Relaxed structures from a DFT study of B on In's site in InAl7N8 (Cm)

They can include metastable forms and reference structures, such as a clean host or a free molecule. Learned potentials proposed many of the starting structures, and made any amorphous part.

A periodic cell (Al28BIn3N32), relaxed in r2SCAN:
64
Lattice="-5.0701 6.3149 5.4776 5.0701 6.3149 -5.4776 -5.1002 6.3149 -5.4806" pbc="T T T"
Al -0.022 11.105 -8.269
N -0.712 9.525 -7.481
Al -2.609 9.495 -7.327
Al -2.515 12.63 -7.312
N -0.591 12.63 -7.273
Al -2.609 15.764 -7.327
B -5.078 6.315 -5.453
N -3.392 6.315 -5.468
Al -0.055 6.315 -5.459
N 1.867 6.315 -5.456
Al -5.102 9.394 -5.474
N 2.125 9.442 -5.461
N -3.159 9.487 -5.467
In -0.016 9.487 -5.476
In -5.1 12.63 -5.475
N -2.979 12.63 -5.475
N -3.159 15.772 -5.467
Al -5.102 15.866 -5.474
Al -0.019 12.63 -5.409
N -5.615 7.684 -4.663
N -5.615 17.575 -4.663
Al 2.603 7.829 -4.571
Al -2.658 7.864 -4.555
N -0.751 7.77 -4.508
N -5.736 10.883 -4.471
Al -2.546 11.06 -4.507
Al -2.546 14.199 -4.507
N -5.736 14.377 -4.471
N -0.657 11.183 -4.392
Al -0.029 4.756 -2.763
N 1.916 4.765 -2.76
Al -5.092 7.84 -2.791
Al -0.029 7.874 -2.764
N 1.916 7.865 -2.76
N -3.189 4.723 -2.713
N -3.19 7.908 -2.713
Al -5.104 11.029 -2.715
N -3.163 11.06 -2.686
Al -5.103 14.231 -2.716
N -3.163 14.2 -2.686
Al -0.003 11.095 -2.62
N -0.703 6.315 -1.969
N -5.782 9.419 -2.004
Al -2.499 3.162 -1.828
N -0.576 3.169 -1.825
Al -2.594 6.315 -1.828
Al -2.499 9.468 -1.828
N -0.577 9.461 -1.825
Al -7.695 12.63 -1.785
N -5.739 12.63 -1.808
Al -2.527 12.629 -1.751
N -0.559 12.63 -1.559
N -3.126 6.315 0.039
In -5.086 9.457 0.002
N -2.945 9.502 0.017
Al -7.728 11.08 0.923
Al -2.467 11.116 0.907
Al -2.523 4.713 0.968
Al -2.523 7.917 0.968
N -5.821 11.174 0.97
N -5.727 7.761 1.086
N -3.167 4.741 2.774
N -3.167 7.888 2.774
Al -5.072 7.85 2.858

A periodic cell (Al28BIn3N32, charge +2), relaxed in r2SCAN:
64
Lattice="-5.0701 6.3149 5.4776 5.0701 6.3149 -5.4776 -5.1002 6.3149 -5.4806" pbc="T T T"
Al -0.04 11.128 -8.208
N -0.725 9.567 -7.443
Al -2.601 9.529 -7.327
Al -2.538 12.63 -7.3
Al -2.601 15.732 -7.327
N -0.611 12.63 -7.217
N 2.1 9.426 -5.485
N -3.178 9.501 -5.479
In -5.089 12.63 -5.477
N -2.972 12.63 -5.46
N -3.178 15.759 -5.479
Al -0.126 6.315 -5.381
N 1.804 6.316 -5.445
In -0.033 9.508 -5.442
B 4.803 6.315 -5.217
N -5.692 7.654 -4.587
Al 2.524 7.84 -4.553
Al -2.684 7.922 -4.578
N -5.692 17.607 -4.587
N -0.799 7.783 -4.499
N -5.746 10.86 -4.519
Al -2.538 11.074 -4.494
Al -2.539 14.186 -4.493
N -5.746 14.4 -4.519
N -0.639 11.204 -4.293
N 1.876 4.771 -2.754
N 1.876 7.86 -2.754
Al -5.163 10.915 -2.779
Al -5.163 14.345 -2.78
N -3.212 4.726 -2.745
Al -0.06 4.757 -2.743
Al -5.11 7.817 -2.73
N -3.212 7.905 -2.745
Al -0.06 7.874 -2.743
N -3.238 11.023 -2.718
N -3.239 14.237 -2.718
Al 0.163 11.038 -2.582
N -0.725 6.315 -1.958
N -5.795 9.379 -1.966
Al -7.532 12.63 -1.949
Al -2.516 3.148 -1.842
N -0.585 3.136 -1.816
Al -2.609 6.315 -1.846
Al -2.515 9.482 -1.842
N -0.585 9.494 -1.816
N -5.553 12.63 -1.847
Al -3.322 12.63 -1.814
N -8.371 12.63 -0.244
Al -0.015 3.065 -0.001
N -3.131 6.315 0.02
In -5.103 9.437 0.035
N -2.97 9.519 -0.007
Al -0.015 9.565 -0.002
Al -5.084 6.315 0.115
Al -2.513 4.699 0.899
Al -2.514 7.931 0.899
Al -7.754 11.023 0.899
Al -2.546 11.106 0.924
N -5.869 11.163 0.979
N -5.709 7.742 1.185
N -3.044 4.716 2.719
N -3.044 7.914 2.719
Al -4.908 7.908 2.895
N -4.769 6.315 4.337

A periodic cell (Al28BIn3N32, charge -2), relaxed in r2SCAN:
64
Lattice="-5.0701 6.3149 5.4776 5.0701 6.3149 -5.4776 -5.1002 6.3149 -5.4806" pbc="T T T"
Al -0.012 11.14 -8.235
N -0.724 9.537 -7.487
Al -2.621 9.51 -7.336
Al -2.529 12.638 -7.306
Al -2.702 15.77 -7.314
N -0.607 12.655 -7.25
N -3.389 6.346 -5.474
Al -5.098 9.405 -5.463
N -3.152 9.502 -5.465
In -0.024 9.497 -5.472
N -3.001 12.63 -5.486
N -3.277 15.774 -5.46
N 1.865 6.328 -5.441
B -5.059 6.351 -5.413
N 2.118 9.459 -5.439
N -5.608 7.719 -4.656
Al 2.606 7.847 -4.551
Al -2.652 7.87 -4.553
N -5.544 17.702 -4.584
N -0.752 7.756 -4.543
N -5.73 10.881 -4.471
Al -2.538 11.087 -4.506
Al -2.634 14.218 -4.489
N -0.652 11.205 -4.42
N -5.675 14.253 -4.406
Al -0.053 4.742 -2.808
N 1.908 4.777 -2.764
N 1.886 7.842 -2.766
Al -5.111 7.885 -2.754
Al -0.035 7.863 -2.801
N -3.196 4.725 -2.682
N -3.187 7.923 -2.717
Al -5.136 10.998 -2.684
N -3.171 11.076 -2.691
Al -5.109 14.206 -2.675
Al -0.009 11.113 -2.642
N -3.195 14.216 -2.628
N -5.939 9.42 -2.096
N -0.718 6.312 -1.992
N -0.526 9.456 -1.951
Al -2.506 3.17 -1.805
N -0.584 3.183 -1.805
Al -2.602 6.329 -1.825
Al -2.479 9.491 -1.797
Al -7.706 12.65 -1.787
N -5.756 12.615 -1.783
Al -2.527 12.638 -1.738
N -0.564 12.634 -1.536
N -3.115 6.327 0.045
In -0.007 6.282 -0.023
In -4.991 9.386 -0.027
N -2.225 9.584 0.041
Al -0.259 9.554 0.016
Al -5.143 12.57 0.029
Al -5.097 6.4 0.092
Al -2.499 7.971 0.948
Al -7.79 11.062 0.914
Al -2.387 11.168 0.925
Al -2.515 4.731 0.985
N -5.903 11.156 0.968
N -5.877 7.704 1.181
N -3.19 4.782 2.769
N -3.181 7.91 2.769
Al -5.104 7.86 2.856

A periodic cell (Al28BIn3N32, charge +2), relaxed in r2SCAN:
64
Lattice="-5.0701 6.3149 5.4776 5.0701 6.3149 -5.4776 -5.1002 6.3149 -5.4806" pbc="T T T"
N -0.697 11.808 -9.932
N -0.697 13.459 -9.932
Al -0.008 11.168 -8.167
N -0.698 9.546 -7.506
Al -2.583 9.5 -7.363
Al -2.583 15.764 -7.363
Al -2.52 12.631 -7.276
N -0.6 12.631 -7.157
N -3.155 9.495 -5.479
In -0.004 9.488 -5.484
N -3.156 15.767 -5.479
N 2.161 9.41 -5.448
N -2.99 12.632 -5.449
Al 2.5 7.769 -4.553
Al -2.669 7.862 -4.558
N -0.776 7.775 -4.537
N -5.731 10.881 -4.474
Al -2.515 11.076 -4.487
Al -2.514 14.187 -4.486
N -5.73 14.379 -4.475
N -0.639 11.172 -4.378
Al -0.043 4.782 -2.807
Al -0.042 7.852 -2.808
N -3.196 4.727 -2.717
N 1.895 4.78 -2.744
Al -5.078 7.779 -2.689
N -3.195 7.906 -2.717
N 1.895 7.854 -2.743
Al -5.085 11.025 -2.714
N -3.153 11.06 -2.689
Al -5.084 14.237 -2.715
N -3.152 14.202 -2.689
Al 0.022 11.086 -2.627
N -0.708 6.317 -1.972
N -5.769 9.401 -2.028
N -5.745 12.631 -1.851
Al -2.509 3.154 -1.828
N -0.58 3.186 -1.85
Al -2.591 6.317 -1.823
N -0.581 9.446 -1.85
Al -2.51 9.479 -1.828
Al -7.676 12.632 -1.827
Al -2.547 12.631 -1.75
N -0.541 12.631 -1.57
Al 0.108 3.374 -0.157
Al 0.108 9.257 -0.158
N -3.106 6.316 0.046
In -0.001 6.314 0.002
In -5.074 9.46 -0.007
N -2.909 9.538 0.03
N -8.473 12.631 -0.035
Al -5.178 12.631 -0.026
N -3.287 12.631 -0.011
Al -5.066 6.317 0.12
Al -7.739 11.086 0.92
N -5.845 11.173 0.942
Al -2.569 11.179 0.924
Al -2.528 4.704 0.965
Al -2.527 7.928 0.964
N -5.708 7.776 1.1
N -3.154 4.733 2.764
N -3.153 7.9 2.764
Al -5.047 7.861 2.851
B -4.966 6.315 5.357

A periodic cell (Al56BIn7N64), relaxed in r2SCAN:
128
Lattice="-10.1702 -6.3149 -0.003 10.1702 -6.3149 0.003 0.0301 -6.3149 10.9582" pbc="T T T"
B 0.007 -12.63 0.026
Al -0.02 -9.564 0.009
In -5.079 -9.459 0.017
N -2.946 -9.5 0.019
N 1.918 -9.473 0.017
N -8.477 -6.315 0.012
Al -5.126 -6.315 0.032
N -3.165 -6.315 0.035
In -0.013 -6.315 0.014
N 2.102 -6.315 0.01
Al 5.042 -6.315 0.036
N 6.968 -6.315 0.026
In -5.078 -3.171 0.016
N 1.918 -3.157 0.018
N -2.946 -3.13 0.019
Al -0.019 -3.066 0.009
N -0.533 -11.265 0.822
N -0.533 -1.364 0.822
Al -2.478 -11.116 0.913
Al 2.43 -11.088 0.929
Al -7.74 -7.857 0.926
Al 7.693 -7.829 0.916
N -0.65 -8.066 1.004
Al -2.529 -7.913 0.956
Al 2.533 -7.899 0.955
N -5.828 -7.759 0.989
N 4.412 -7.787 1.013
N -5.828 -4.87 0.99
N 4.412 -4.843 1.013
Al -2.529 -4.717 0.957
Al 2.533 -4.731 0.956
N -0.649 -4.564 1.004
Al -0.007 -14.159 2.684
N -3.152 -11.075 2.73
Al -0.008 -11.1 2.684
Al 5.046 -11.074 2.735
Al -5.124 -7.871 2.732
Al 5.087 -7.873 2.744
N 7.018 -7.87 2.733
Al 5.087 -4.757 2.744
N 1.896 -11.038 2.764
N -8.274 -7.907 2.761
N -3.195 -7.878 2.752
Al -0.008 -7.927 2.751
N 1.901 -7.911 2.767
N -3.196 -4.752 2.752
Al -0.008 -4.704 2.752
N 1.902 -4.719 2.767
N -0.707 -9.516 3.471
N -5.802 -6.315 3.519
N 4.383 -6.315 3.519
N -0.707 -3.115 3.471
Al -2.493 -12.63 3.65
Al -7.588 -9.469 3.649
Al -2.6 -9.48 3.634
Al 7.57 -9.465 3.637
Al -2.507 -6.315 3.649
N -0.579 -12.63 3.666
Al 2.481 -12.63 3.655
N -5.658 -9.473 3.653
Al 2.582 -9.475 3.652
N 4.512 -9.471 3.656
N -0.579 -6.315 3.665
Al 2.488 -6.315 3.657
N -2.962 -12.63 5.481
Al -0.013 -12.629 5.514
N 1.941 -12.63 5.507
N -8.053 -9.474 5.482
Al -5.092 -9.466 5.51
N -3.131 -9.469 5.503
In -0.003 -9.457 5.466
N 2.117 -9.471 5.485
Al 5.078 -9.478 5.513
N 7.039 -9.475 5.506
In -5.061 -6.315 5.471
N -2.948 -6.315 5.486
Al -0.007 -6.315 5.54
N 1.94 -6.315 5.513
In 5.092 -6.315 5.482
In -0.003 -3.172 5.466
Al -2.529 -14.204 6.439
Al 2.56 -14.212 6.435
Al -2.529 -11.055 6.439
Al -7.618 -11.047 6.442
Al 2.56 -11.048 6.436
Al -2.513 -7.884 6.45
Al 2.553 -7.898 6.445
N -0.649 -14.102 6.49
N -0.649 -11.157 6.49
Al 7.657 -11.06 6.452
N -5.735 -10.931 6.494
N 4.447 -10.939 6.502
N -5.723 -8.005 6.499
N 4.435 -8.013 6.497
N -0.633 -7.76 6.563
N -0.633 -4.869 6.563
Al 0.002 -14.193 8.236
N 1.918 -14.189 8.241
Al 5.111 -14.215 8.247
Al 0.002 -11.066 8.236
N 1.917 -11.071 8.241
Al -5.111 -11.038 8.248
Al 5.11 -11.044 8.247
Al 0.017 -17.408 8.339
N -3.184 -14.223 8.251
N -8.249 -11.06 8.251
N 7.043 -11.057 8.268
N -3.184 -11.036 8.251
N -3.127 -7.887 8.265
Al 0.018 -7.851 8.339
N 1.922 -7.885 8.254
Al 5.059 -7.906 8.251
N -0.7 -12.63 9.008
N -5.767 -9.46 9.011
N 4.403 -9.485 9.014
Al -2.477 -15.785 9.135
N -0.564 -15.782 9.144
Al 2.51 -15.778 9.132
Al -2.587 -12.63 9.134
Al 2.599 -12.63 9.134
N 4.518 -12.629 9.145
Al -2.477 -9.474 9.136
N -0.564 -9.478 9.144
Al 2.51 -9.482 9.132
Al -7.679 -12.63 9.183
N -5.719 -12.629 9.173
Al 7.668 -12.629 9.212
N -0.54 -6.314 9.396

A periodic cell (Al56BIn7N64, charge +2), relaxed in r2SCAN:
128
Lattice="-10.1702 -6.3149 -0.003 10.1702 -6.3149 0.003 0.0301 -6.3149 10.9582" pbc="T T T"
Al -0.034 -9.565 0.038
N -2.934 -9.502 0.034
N 1.896 -9.474 0.002
In -5.065 -9.45 0.023
Al -5.096 -6.315 0.012
N -3.144 -6.315 0.04
In 0.018 -6.315 0.037
In -5.065 -3.18 0.022
N 1.897 -3.156 0.002
N -2.934 -3.128 0.035
Al -0.034 -3.065 0.038
Al 4.955 -6.315 0.137
N 6.911 -6.315 0.069
B 9.883 -6.315 0.275
N -0.607 -11.289 0.908
Al 2.435 -11.044 0.897
Al -7.735 -7.901 0.894
N -0.607 -1.34 0.909
Al -2.55 -11.101 0.961
N -0.64 -8.066 1.023
Al -2.52 -7.905 0.971
Al 2.52 -7.91 0.962
N 4.394 -7.82 1.036
Al 7.621 -7.844 0.964
N -5.842 -7.742 0.967
N -5.843 -4.888 0.967
N 4.394 -4.809 1.036
Al -2.519 -4.725 0.971
Al 2.521 -4.72 0.963
N -0.639 -4.564 1.023
N 1.879 -11.049 2.718
N -8.291 -7.896 2.716
Al -5.13 -7.864 2.725
Al -5.13 -4.766 2.724
Al -0.024 -14.165 2.759
N -3.17 -11.073 2.765
Al -0.024 -11.094 2.758
N -3.198 -7.874 2.757
Al -0.005 -7.922 2.777
N 1.899 -7.913 2.763
Al 5.072 -7.886 2.769
N 7.001 -7.872 2.768
N -3.198 -4.756 2.757
Al -0.005 -4.708 2.777
N 1.899 -4.717 2.763
Al 5.072 -4.744 2.769
N -0.706 -9.502 3.51
N -5.809 -6.315 3.513
N 4.382 -6.315 3.519
N -0.706 -3.128 3.51
Al 2.476 -12.63 3.634
Al -7.591 -9.461 3.63
N -5.662 -9.458 3.649
Al 2.578 -9.484 3.632
Al 2.49 -6.315 3.648
Al -2.497 -12.63 3.681
N -0.585 -12.63 3.704
Al -2.6 -9.469 3.653
N 4.508 -9.487 3.653
Al 7.57 -9.476 3.656
Al -2.5 -6.315 3.664
N -0.571 -6.315 3.708
In -5.044 -12.63 5.47
N -2.934 -12.63 5.51
Al -0.007 -12.629 5.539
N 1.939 -12.63 5.488
N -8.056 -9.466 5.455
Al -5.068 -9.462 5.492
N -3.105 -9.45 5.52
N 2.114 -9.479 5.458
Al 5.103 -9.483 5.495
N 7.065 -9.494 5.523
In -0.002 -9.433 5.51
In -5.049 -6.315 5.457
N -2.929 -6.315 5.51
N 1.969 -6.315 5.506
In -0.001 -3.195 5.509
Al 0.026 -6.314 5.589
Al 2.551 -14.208 6.407
Al 2.551 -11.052 6.407
Al -7.561 -11.028 6.383
Al 2.609 -7.917 6.386
Al -2.502 -14.212 6.451
N -0.622 -14.109 6.52
N -0.622 -11.15 6.52
Al 7.68 -11.071 6.481
Al -2.502 -11.047 6.451
N -5.686 -10.925 6.477
N 4.432 -10.938 6.466
N -5.738 -8.006 6.463
N 4.484 -8.02 6.48
Al -2.491 -7.872 6.479
N -0.605 -7.732 6.671
N -0.605 -4.896 6.671
N 1.963 -14.185 8.243
N 1.963 -11.075 8.243
N -8.14 -11.033 8.188
Al -5.054 -11.036 8.227
Al 5.054 -10.959 8.189
Al -5.116 -7.987 8.186
N 2.03 -7.912 8.191
Al 5.116 -7.91 8.23
N -3.139 -14.235 8.264
Al 0.034 -14.189 8.258
Al 0.034 -11.07 8.258
N -3.138 -11.025 8.264
N 6.986 -11.026 8.266
N -3.184 -7.919 8.264
Al 0.182 -17.352 8.384
Al 0.182 -7.908 8.384
Al -7.527 -12.63 9.016
N -0.666 -12.63 9.032
N -5.753 -9.489 9.024
N 4.417 -9.456 9.027
Al 2.545 -15.775 9.128
N -5.63 -12.63 9.133
Al -2.558 -12.63 9.142
Al 2.637 -12.63 9.127
N 4.666 -12.63 9.147
Al 2.545 -9.485 9.127
Al -2.461 -15.794 9.151
N -0.542 -15.806 9.174
Al 6.876 -12.63 9.184
Al -2.46 -9.466 9.152
N -0.541 -9.453 9.174
N 0.297 -6.314 9.826
N -8.359 -12.63 10.73
N 2.181 -12.63 10.957

A periodic cell (Al28BIn3N32, charge +2), relaxed in r2SCAN:
64
Lattice="-5.0701 6.3149 5.4776 5.0701 6.3149 -5.4776 -5.1002 6.3149 -5.4806" pbc="T T T"
Al -0.015 11.158 -8.302
N -0.722 9.561 -7.578
Al -2.592 9.517 -7.403
Al -2.561 12.655 -7.325
N -0.633 12.687 -7.318
Al -2.635 15.785 -7.26
Al -0.061 6.341 -5.456
N -3.114 9.493 -5.518
In -0.153 9.489 -5.536
N 1.959 9.505 -5.52
N -3.032 12.607 -5.467
N 1.886 6.398 -5.427
Al -0.042 12.636 -5.43
N -3.201 15.762 -5.427
N -5.598 17.599 -4.737
Al -2.705 7.855 -4.553
N -0.81 7.766 -4.506
Al 2.442 8.008 -4.528
Al -2.549 11.068 -4.495
Al -2.568 14.191 -4.495
N -5.752 14.314 -4.469
N -5.84 10.56 -4.354
N -0.678 11.193 -4.407
N -5.852 8.591 -4.344
Al -0.043 4.789 -2.789
N 1.903 4.793 -2.787
Al -0.073 7.882 -2.756
N -3.206 4.749 -2.728
N -3.233 7.929 -2.716
N 1.854 7.907 -2.719
Al -0.014 11.036 -2.669
N -3.185 11.07 -2.677
Al -5.094 14.234 -2.72
N -3.163 14.197 -2.68
Al -5.123 8.012 -2.638
Al -5.11 11.008 -2.594
N -0.603 3.179 -1.882
N -0.741 6.305 -1.949
Al -2.552 3.183 -1.84
Al -2.633 6.324 -1.833
N -5.814 9.497 -1.79
Al -2.521 9.478 -1.816
N -0.614 9.454 -1.824
Al -7.692 12.639 -1.838
N -5.752 12.65 -1.816
Al -2.553 12.646 -1.731
N -0.534 12.582 -1.54
Al 0.132 3.166 -0.189
B 0.167 12.224 -0.243
N -3.136 6.319 0.039
In -0.029 6.294 -0.01
N -2.924 9.525 0.039
Al -0.02 9.48 -0.01
N -8.539 12.581 -0.039
In -5.065 9.468 0.142
Al -7.725 11.053 0.941
Al -2.479 11.166 0.89
Al -2.661 4.686 0.962
Al -2.537 7.911 0.962
N -5.84 11.218 0.975
N -5.754 7.729 1.103
N -3.19 4.737 2.779
Al -5.073 7.836 2.843
N -3.18 7.899 2.759

A periodic cell (Al28BIn3N32, charge +2), relaxed in HSE06:
64
Lattice="-5.0701 6.3149 5.4776 5.0701 6.3149 -5.4776 -5.1002 6.3149 -5.4806" pbc="T T T"
Al -0.04 11.132 -8.208
N -0.722 9.57 -7.439
Al -2.601 9.532 -7.323
Al -2.548 12.63 -7.291
Al -2.601 15.728 -7.324
N -0.62 12.63 -7.217
N 2.098 9.427 -5.488
N -3.178 9.5 -5.476
In -5.089 12.63 -5.474
N -3.178 15.76 -5.476
Al -0.124 6.315 -5.379
N 1.807 6.315 -5.448
In -0.031 9.505 -5.442
N -2.976 12.63 -5.449
B 4.798 6.315 -5.217
N -5.691 7.649 -4.59
Al 2.523 7.841 -4.556
Al -2.685 7.915 -4.584
N -5.691 17.611 -4.59
N -0.799 7.786 -4.5
N -5.741 10.858 -4.519
Al -2.533 11.071 -4.491
Al -2.533 14.19 -4.492
N -5.741 14.402 -4.519
N -0.632 11.198 -4.293
N -3.21 4.728 -2.751
N 1.879 4.771 -2.756
N -3.21 7.902 -2.751
N 1.878 7.859 -2.756
Al -5.164 10.916 -2.775
Al -5.164 14.344 -2.774
Al -0.06 4.757 -2.744
Al -5.11 7.814 -2.731
Al -0.06 7.873 -2.744
N -3.238 11.022 -2.718
N -3.237 14.239 -2.719
Al 0.167 11.04 -2.58
N -0.722 6.315 -1.952
N -5.793 9.375 -1.962
Al -7.541 12.63 -1.949
N -0.585 3.135 -1.816
Al -2.517 3.152 -1.845
Al -2.61 6.315 -1.847
Al -2.517 9.478 -1.846
N -0.586 9.495 -1.816
N -5.564 12.63 -1.842
Al -3.342 12.631 -1.817
N -8.386 12.63 -0.245
Al -0.014 3.06 -0.002
N -3.131 6.315 0.019
In -5.102 9.441 0.035
N -2.972 9.518 -0.011
Al -0.015 9.57 -0.002
Al -5.085 6.315 0.115
Al -2.511 4.701 0.895
Al -2.51 7.93 0.895
Al -7.755 11.03 0.893
Al -2.547 11.104 0.922
N -5.869 11.16 0.978
N -5.701 7.747 1.185
N -3.039 4.71 2.715
N -3.039 7.92 2.715
Al -4.902 7.906 2.897
N -4.764 6.315 4.348

A periodic cell (Al28BIn3N32), relaxed in HSE06:
64
Lattice="-5.0701 6.3149 5.4776 5.0701 6.3149 -5.4776 -5.1002 6.3149 -5.4806" pbc="T T T"
Al -0.021 11.11 -8.275
N -0.708 9.532 -7.479
Al -2.609 9.498 -7.324
Al -2.524 12.63 -7.307
N -0.6 12.63 -7.273
Al -2.609 15.762 -7.324
B -5.082 6.315 -5.464
N -3.403 6.315 -5.471
Al -0.062 6.315 -5.46
N 1.859 6.315 -5.456
Al -5.098 9.381 -5.476
N 2.123 9.444 -5.457
N -3.155 9.488 -5.464
In -0.015 9.487 -5.474
In -5.1 12.63 -5.475
N -2.984 12.63 -5.468
N -3.155 15.771 -5.463
Al -5.098 15.878 -5.476
Al -0.019 12.63 -5.41
N -5.617 7.673 -4.668
N -5.617 17.587 -4.668
Al 2.602 7.826 -4.574
Al -2.664 7.86 -4.555
N -0.754 7.775 -4.51
N -5.726 10.876 -4.474
Al -2.54 11.059 -4.507
Al -2.539 14.2 -4.507
N -5.726 14.383 -4.474
N -0.649 11.182 -4.386
Al -0.028 4.76 -2.766
N 1.919 4.765 -2.763
Al -5.091 7.834 -2.797
Al -0.028 7.87 -2.766
N 1.919 7.865 -2.763
N -3.188 4.721 -2.712
N -3.188 7.909 -2.712
Al -5.105 11.028 -2.712
N -3.162 11.061 -2.688
Al -5.106 14.232 -2.712
N -3.162 14.199 -2.688
Al 0.003 11.089 -2.611
N -0.704 6.315 -1.962
N -5.778 9.413 -2.001
Al -2.501 3.161 -1.826
N -0.58 3.177 -1.824
Al -2.598 6.314 -1.827
Al -2.501 9.469 -1.826
N -0.58 9.453 -1.824
Al -7.704 12.63 -1.788
N -5.748 12.629 -1.809
Al -2.532 12.63 -1.748
N -0.563 12.63 -1.563
N -3.126 6.315 0.04
In -5.085 9.457 0.004
N -2.947 9.501 0.02
Al -7.734 11.084 0.922
Al -2.468 11.118 0.903
Al -2.516 4.716 0.966
Al -2.516 7.914 0.966
N -5.824 11.17 0.967
N -5.719 7.762 1.091
N -3.161 4.736 2.771
N -3.161 7.894 2.77
Al -5.067 7.856 2.867

A periodic cell (Al28BIn3N32, charge +1, net moment 1 μB), relaxed in HSE06:
64
Lattice="-5.0701 6.3149 5.4776 5.0701 6.3149 -5.4776 -5.1002 6.3149 -5.4806" pbc="T T T"
Al -0.021 11.113 -8.259
N -0.717 9.54 -7.473
Al -2.61 9.51 -7.325
Al -2.52 12.63 -7.312
N -0.597 12.63 -7.263
Al -2.61 15.749 -7.325
N -3.368 6.314 -5.47
N 1.868 6.315 -5.462
Al -5.099 9.384 -5.475
N 2.12 9.435 -5.465
N -3.159 9.488 -5.469
In -0.014 9.486 -5.479
In -5.099 12.63 -5.478
N -2.984 12.63 -5.473
N -3.159 15.771 -5.469
Al -5.098 15.875 -5.476
B -5.078 6.313 -5.387
Al -0.089 6.315 -5.44
Al -0.017 12.63 -5.407
N -5.608 7.666 -4.652
N -5.607 17.594 -4.653
Al 2.61 7.835 -4.568
N -0.751 7.779 -4.509
Al -2.656 7.88 -4.549
N -5.738 10.877 -4.488
Al -2.542 11.059 -4.524
Al -2.542 14.2 -4.524
N -5.738 14.382 -4.488
N -0.652 11.179 -4.381
Al -0.031 4.765 -2.761
N 1.914 4.769 -2.769
Al -5.092 7.831 -2.782
Al -0.031 7.864 -2.762
N 1.914 7.86 -2.769
N -3.19 4.721 -2.715
N -3.19 7.908 -2.715
Al -5.149 10.998 -2.734
N -3.185 11.042 -2.705
N -3.185 14.217 -2.705
Al -5.149 14.261 -2.734
Al 0.032 11.034 -2.642
N -0.704 6.315 -1.961
N -5.787 9.405 -1.995
Al -2.502 3.173 -1.825
N -0.581 3.173 -1.825
Al -2.596 6.315 -1.829
Al -2.502 9.457 -1.825
N -0.581 9.457 -1.825
Al -7.683 12.63 -1.794
N -5.71 12.63 -1.816
Al -2.882 12.63 -1.799
N -0.322 12.629 -1.48
N -3.13 6.315 0.037
In -5.083 9.458 -0.001
N -2.95 9.509 0.013
Al -2.521 4.713 0.948
Al -2.521 7.916 0.948
Al -7.726 11.064 0.929
Al -2.46 11.11 0.91
N -5.821 11.165 0.969
N -5.722 7.765 1.097
N -3.144 4.737 2.766
Al -5.037 7.91 2.836
N -3.144 7.893 2.766

A periodic cell (Al28BIn3N32, charge -2), relaxed in HSE06:
64
Lattice="-5.0701 6.3149 5.4776 5.0701 6.3149 -5.4776 -5.1002 6.3149 -5.4806" pbc="T T T"
Al -0.012 11.141 -8.242
N -0.72 9.54 -7.481
Al -2.62 9.51 -7.336
Al -2.53 12.64 -7.303
N -0.608 12.655 -7.251
Al -2.702 15.771 -7.312
N -3.397 6.346 -5.474
Al -5.098 9.401 -5.462
N -3.152 9.5 -5.466
In -0.024 9.497 -5.47
N -3.009 12.626 -5.485
N -3.269 15.774 -5.458
N 1.865 6.328 -5.441
B -5.061 6.351 -5.414
N 2.111 9.458 -5.44
N -5.605 7.715 -4.659
Al 2.61 7.848 -4.554
Al -2.653 7.867 -4.555
N -5.544 17.708 -4.589
N -0.75 7.76 -4.544
N -5.729 10.879 -4.472
Al -2.539 11.084 -4.506
Al -2.637 14.216 -4.491
N -0.651 11.202 -4.42
N -5.673 14.251 -4.408
Al -0.054 4.743 -2.807
N 1.909 4.778 -2.763
N 1.891 7.843 -2.769
Al -5.111 7.884 -2.757
Al -0.034 7.862 -2.801
N -3.195 4.728 -2.682
N -3.186 7.924 -2.719
Al -5.137 11 -2.684
N -3.169 11.074 -2.69
Al -5.11 14.206 -2.675
Al -0.007 11.114 -2.64
N -3.193 14.214 -2.628
N -5.932 9.42 -2.081
N -0.714 6.312 -1.984
N -0.525 9.456 -1.954
Al -2.508 3.171 -1.806
N -0.587 3.184 -1.804
Al -2.603 6.331 -1.823
Al -2.477 9.489 -1.797
Al -7.71 12.649 -1.784
N -5.76 12.615 -1.783
Al -2.528 12.637 -1.739
N -0.565 12.635 -1.534
N -3.117 6.328 0.045
In -0.009 6.282 -0.019
In -5.007 9.389 -0.022
N -2.213 9.584 0.039
Al -0.25 9.554 0.016
Al -5.143 12.572 0.027
Al -5.1 6.397 0.09
Al -2.499 7.972 0.947
Al -7.793 11.064 0.912
Al -2.388 11.168 0.924
Al -2.516 4.731 0.983
N -5.902 11.155 0.967
N -5.876 7.708 1.176
N -3.186 4.782 2.767
N -3.18 7.911 2.769
Al -5.104 7.86 2.857
